Relaxed surfaces of Co5Ir2 (C2/m)

Miller indices refer to the conventional cell with roughly a = 8.1 Å, b = 3.6 Å, c = 5.8 Å, beta = 98.1°. A slab's termination, or an adsorbate's site, needn't be the most stable one. Unless it was free, the lattice is the bulk crystal's, which may come from another functional.

A (31-1) slab with S added as an adsorbate (Co25Ir10S, net moment 48.1 μB), relaxed in RPBE with the first 21 atoms held:
36
Lattice="6.859 0 0 -3.4111 5.9544 0 0 0 22.8298" pbc="T T F"
Ir 4.901 1.678 5.948
Ir -1.45 4.271 5.945
Co 0.021 0.023 5.983
Co 2.457 0.836 5.984
Co 0.504 2.54 5.982
Co 2.938 3.407 5.965
Co 0.977 5.096 5.975
Co 3.922 0.568 8.018
Co -0.485 1.423 8.022
Ir 1.963 2.248 8.044
Co 4.442 3.112 8.03
Co -0.005 3.983 8.004
Ir 2.472 4.851 8.042
Co -1.935 5.676 8.014
Co 3.939 4.55 10.146
Co 5.399 0.295 10.161
Co 0.997 1.144 10.165
Co 3.454 1.992 10.169
Ir -0.959 2.818 10.167
Co 1.503 3.692 10.184
Ir -0.458 5.424 10.163
Ir 0.029 0.043 12.272
Co 2.467 0.869 12.279
Co 4.926 1.718 12.281
Co 0.512 2.576 12.325
Ir 2.961 3.387 12.28
Co -1.409 4.25 12.332
Co 0.999 5.11 12.28
Ir 3.96 0.601 14.34
Co 4.436 3.157 14.322
Co 2.538 4.849 14.342
Co -1.912 5.671 14.321
Co -0.5 1.372 14.376
Co 2.055 2.241 14.384
Ir 0.03 4.036 14.472
S 0.558 2.404 15.973

A (31-1) slab with S added as an adsorbate (Co25Ir10S, net moment 47.9 μB), relaxed in RPBE with the first 21 atoms held:
36
Lattice="6.859 0 0 -3.4111 5.9544 0 0 0 22.8298" pbc="T T F"
Ir 4.901 1.678 5.948
Ir -1.45 4.271 5.945
Co 0.021 0.023 5.983
Co 2.457 0.836 5.984
Co 0.504 2.54 5.982
Co 2.938 3.407 5.965
Co 0.977 5.096 5.975
Co 3.922 0.568 8.018
Co -0.485 1.423 8.022
Ir 1.963 2.248 8.044
Co 4.442 3.112 8.03
Co -0.005 3.983 8.004
Ir 2.472 4.851 8.042
Co -1.935 5.676 8.014
Co 3.939 4.55 10.146
Co 5.399 0.295 10.161
Co 0.997 1.144 10.165
Co 3.454 1.992 10.169
Ir -0.959 2.818 10.167
Co 1.503 3.692 10.184
Ir -0.458 5.424 10.163
Ir 0.025 0.042 12.265
Co 2.485 0.861 12.33
Co 4.922 1.712 12.328
Co 0.514 2.566 12.277
Ir 2.967 3.391 12.276
Co -1.42 4.269 12.287
Co 1.01 5.12 12.261
Co -0.428 1.458 14.311
Ir 0.022 3.988 14.326
Co 2.491 4.87 14.334
Co -1.942 5.687 14.317
Co 1.949 2.323 14.391
Co 4.469 3.189 14.399
Ir 3.969 0.569 14.484
S 3.397 2.158 16.006
